Relaxed structures: F-43m SiGe(110) on F-43m ScAuSn(110)

4 cells of SiGe(110) on 3 of ScAuSn(110), with [1-10] along [1-1-2]; the film is strained by +1.0% and +1.0% in the plane and −0.5% along its normal. The learned potential PET-MAD placed the film on the substrate, for up to three pairs of terminations. DFT then relaxed up to 6 Å on each side of the interface, with the rest of the substrate held and the rest of the film rigid, and the same atoms of each slab alone.

The interface (Au30Ge48H8Sc30Si48Sn30), relaxed in r2SCAN+rVV10:
194
Lattice="4.5607 6.4499 0 -9.1215 6.4499 0 0 0 60.48" pbc="T T F"
Sn -6.846 6.58 7.433
Sn -2.285 6.579 7.433
Sn 2.275 6.58 7.433
Au -4.562 4.958 7.713
Au -0.001 4.958 7.713
Au -4.562 11.408 7.713
Sc -2.281 3.28 7.764
Sc 2.279 3.28 7.764
Sc -2.281 9.73 7.764
Sc 0.002 0.005 9.929
Sn -0.001 3.204 9.94
Sc -4.559 6.455 9.929
Sc 0.002 6.455 9.929
Sn -4.562 9.654 9.94
Sn -0.001 9.654 9.94
Au -6.84 8.026 9.956
Au -2.279 8.026 9.956
Au 2.281 8.026 9.956
Sc -2.28 3.225 12.227
Sc 2.28 3.225 12.227
Au -4.561 4.837 12.227
Au 0 4.837 12.227
Sn -6.841 6.45 12.227
Sn -2.28 6.45 12.227
Sn 2.28 6.45 12.227
Sc -2.28 9.675 12.227
Au -4.561 11.287 12.227
Sc 0 0 14.508
Au -2.28 1.613 14.508
Sn -4.561 3.225 14.508
Sn 0 3.225 14.508
Sc -4.561 6.45 14.508
Sc 0 6.45 14.508
Au -6.841 8.062 14.508
Au -2.28 8.062 14.508
Sn -4.561 9.675 14.508
Sc -2.28 3.225 16.788
Sc 2.28 3.225 16.788
Au -4.561 4.837 16.788
Au 0 4.837 16.788
Sn -6.841 6.45 16.788
Sn -2.28 6.45 16.788
Sn 2.28 6.45 16.788
Sc -2.28 9.675 16.788
Au -4.561 11.287 16.788
Sc 0 0 19.068
Au -2.28 1.613 19.068
Sn -4.561 3.225 19.068
Sn 0 3.225 19.068
Sc -4.561 6.45 19.068
Sc 0 6.45 19.068
Au -6.841 8.062 19.068
Au -2.28 8.062 19.068
Sn -4.561 9.675 19.068
Sc -2.28 3.225 21.349
Sc 2.28 3.225 21.349
Au -4.561 4.837 21.349
Au 0 4.837 21.349
Sn -6.841 6.45 21.349
Sn -2.28 6.45 21.349
Sn 2.28 6.45 21.349
Sc -2.28 9.675 21.349
Au -4.561 11.287 21.349
Sc 0 0 23.629
Au -2.28 1.612 23.629
Sn -4.561 3.225 23.629
Sn 0 3.225 23.629
Sc -4.561 6.45 23.629
Sc 0 6.45 23.629
Au -6.841 8.062 23.629
Au -2.28 8.062 23.629
Sn -4.561 9.675 23.629
Sn -6.784 6.394 25.845
Sc -2.335 9.692 25.84
Au -4.523 4.807 25.887
Au -0.011 4.837 25.935
Sn -2.302 6.413 25.877
Sc -6.827 9.669 25.876
Au -4.589 11.324 25.859
Sc -2.239 3.162 26.005
Sn 2.223 6.465 26.024
Au -6.657 7.902 28.05
Sn -0.123 9.477 27.951
Sc -9.002 6.464 28.092
Au -2.442 8.031 28.053
Sn -4.575 9.674 28.097
Sn 0.102 3.157 28.187
Sc -4.473 6.238 28.377
Sc -0.346 6.195 28.452
Au 2.196 7.867 28.561
Ge -2.225 4.852 30.288
Si 1.618 3.858 30.412
Si -4.556 4.05 30.406
Si -2.287 7.286 30.395
Ge -5.19 11.122 30.351
Si -0.76 0.704 30.47
Ge -7.425 7.866 30.452
Ge 0.116 8.062 30.594
Ge -6.022 4.759 32.243
Si -3.786 10.425 32.236
Si -6.013 7.154 32.279
Ge -3.695 8.019 32.256
Si -1.465 4.007 32.412
Ge 0.791 4.758 32.463
Ge -1.456 1.585 32.554
Si 0.916 7.146 32.603
Si 2.021 3.935 34.333
Si -4.925 3.962 34.277
Ge -2.65 4.769 34.329
Si -2.643 7.185 34.285
Ge -7.07 7.977 34.295
Ge -4.829 11.208 34.284
Si -0.212 0.717 34.369
Ge -0.383 8.008 34.376
Ge -1.451 1.54 36.267
Si -1.442 3.953 36.267
Ge -6.012 4.765 36.267
Ge 0.829 4.765 36.267
Si -6.003 7.178 36.267
Si 0.838 7.178 36.267
Ge -3.732 7.99 36.267
Si -3.723 10.403 36.267
Si -0.302 0.728 38.213
Si -4.863 3.953 38.213
Si 1.978 3.953 38.213
Ge -2.592 4.765 38.213
Si -2.582 7.178 38.213
Ge -7.152 7.99 38.213
Ge -0.311 7.99 38.213
Ge -4.872 11.215 38.213
Ge -1.451 1.54 40.158
Si -1.442 3.953 40.159
Ge -6.012 4.765 40.158
Ge 0.829 4.765 40.158
Si -6.003 7.178 40.159
Si 0.838 7.178 40.159
Ge -3.732 7.99 40.158
Si -3.723 10.403 40.159
Si -0.302 0.728 42.104
Si -4.863 3.953 42.104
Si 1.978 3.953 42.104
Ge -2.592 4.765 42.104
Si -2.582 7.178 42.104
Ge -7.152 7.99 42.104
Ge -0.311 7.99 42.104
Ge -4.872 11.215 42.104
Ge -1.451 1.54 44.05
Si -1.442 3.953 44.05
Ge -6.012 4.765 44.05
Ge 0.829 4.765 44.05
Si -6.003 7.178 44.05
Si 0.838 7.178 44.05
Ge -3.732 7.99 44.05
Si -3.723 10.403 44.05
Si -0.302 0.728 45.996
Si -4.863 3.953 45.996
Si 1.978 3.953 45.996
Ge -2.592 4.765 45.996
Si -2.582 7.178 45.996
Ge -7.152 7.99 45.996
Ge -0.311 7.99 45.996
Ge -4.872 11.215 45.996
Ge -1.45 1.539 47.94
Si -1.442 3.954 47.942
Ge -6.01 4.764 47.94
Ge 0.831 4.764 47.94
Si -6.003 7.179 47.942
Si 0.838 7.179 47.942
Ge -3.73 7.989 47.94
Si -3.723 10.404 47.942
Si -0.297 0.726 49.886
Si -4.858 3.951 49.886
Si 1.983 3.951 49.886
Ge -2.592 4.768 49.883
Si -2.578 7.176 49.886
Ge -7.153 7.992 49.883
Ge -0.312 7.992 49.883
Ge -4.872 11.217 49.883
Ge -1.472 1.556 51.785
Si -1.428 3.945 51.8
Ge -6.033 4.781 51.785
Ge 0.808 4.781 51.785
Si -5.989 7.17 51.8
Si 0.852 7.17 51.8
Ge -3.753 8.006 51.785
Si -3.709 10.395 51.8
H -2.126 4.441 53.024
H -6.686 7.665 53.024
H 0.155 7.665 53.024
H -4.406 10.89 53.024
H -0.764 1.053 53.054
H -5.325 4.278 53.054
H 1.516 4.278 53.054
H -3.045 7.503 53.054

The strained slab of F-43m SiGe(110) alone (Ge48H8Si48), relaxed in r2SCAN+rVV10:
104
Lattice="4.5607 6.4499 0 -9.1215 6.4499 0 0 0 36" pbc="T T F"
Ge -2.459 4.588 6.57
Ge -7.02 7.814 6.57
Ge -0.179 7.814 6.57
Ge -4.74 11.039 6.57
Si 0.004 0.429 7.308
Si -4.557 3.654 7.308
Si 2.284 3.653 7.308
Si -2.276 6.878 7.309
Si -1.49 3.907 8.716
Si -6.05 7.132 8.716
Si 0.791 7.132 8.716
Si -3.77 10.357 8.716
Ge -1.507 1.5 8.761
Ge -6.068 4.725 8.762
Ge 0.773 4.726 8.761
Ge -3.787 7.95 8.762
Si -0.316 0.658 10.717
Si -4.877 3.883 10.717
Si 1.964 3.884 10.717
Ge -2.599 4.691 10.701
Si -2.596 7.108 10.718
Ge -7.16 7.916 10.701
Ge -0.318 7.917 10.701
Ge -4.879 11.141 10.701
Ge -1.472 1.476 12.666
Si -1.462 3.889 12.666
Ge -6.032 4.701 12.666
Ge 0.809 4.701 12.666
Si -6.023 7.114 12.666
Si 0.818 7.114 12.666
Ge -3.752 7.926 12.666
Si -3.743 10.339 12.666
Si -0.322 0.664 14.612
Si -4.883 3.889 14.612
Si 1.958 3.889 14.612
Ge -2.612 4.701 14.612
Si -2.603 7.114 14.612
Ge -7.173 7.926 14.612
Ge -0.331 7.926 14.612
Ge -4.892 11.151 14.612
Ge -1.472 1.476 16.558
Si -1.462 3.889 16.558
Ge -6.032 4.701 16.558
Ge 0.809 4.701 16.558
Si -6.023 7.114 16.558
Si 0.818 7.114 16.558
Ge -3.752 7.926 16.558
Si -3.743 10.339 16.558
Si -0.322 0.664 18.503
Si -4.883 3.889 18.503
Si 1.958 3.889 18.503
Ge -2.612 4.701 18.503
Si -2.603 7.114 18.503
Ge -7.173 7.926 18.503
Ge -0.331 7.926 18.503
Ge -4.892 11.151 18.503
Ge -1.472 1.476 20.449
Si -1.462 3.889 20.449
Ge -6.032 4.701 20.449
Ge 0.809 4.701 20.449
Si -6.023 7.114 20.449
Si 0.818 7.114 20.449
Ge -3.752 7.926 20.449
Si -3.743 10.339 20.449
Si -0.322 0.664 22.395
Si -4.883 3.889 22.395
Si 1.958 3.889 22.395
Ge -2.612 4.701 22.395
Si -2.603 7.114 22.395
Ge -7.173 7.926 22.395
Ge -0.331 7.926 22.395
Ge -4.892 11.151 22.395
Ge -1.47 1.476 24.339
Si -1.463 3.89 24.341
Ge -6.03 4.7 24.339
Ge 0.811 4.7 24.339
Si -6.023 7.115 24.341
Si 0.818 7.115 24.341
Ge -3.75 7.925 24.339
Si -3.743 10.34 24.341
Si -0.317 0.663 26.285
Si -4.878 3.888 26.285
Si 1.963 3.888 26.285
Ge -2.612 4.704 26.282
Si -2.598 7.113 26.285
Ge -7.173 7.929 26.282
Ge -0.332 7.929 26.282
Ge -4.893 11.154 26.282
Ge -1.493 1.492 28.184
Si -1.448 3.881 28.199
Ge -6.053 4.717 28.184
Ge 0.788 4.717 28.184
Si -6.009 7.106 28.199
Si 0.832 7.106 28.199
Ge -3.773 7.942 28.184
Si -3.729 10.331 28.199
H -2.146 4.377 29.423
H -6.707 7.602 29.423
H 0.135 7.602 29.423
H -4.426 10.827 29.423
H -0.785 0.99 29.453
H -5.345 4.215 29.453
H 1.496 4.215 29.453
H -3.065 7.439 29.453
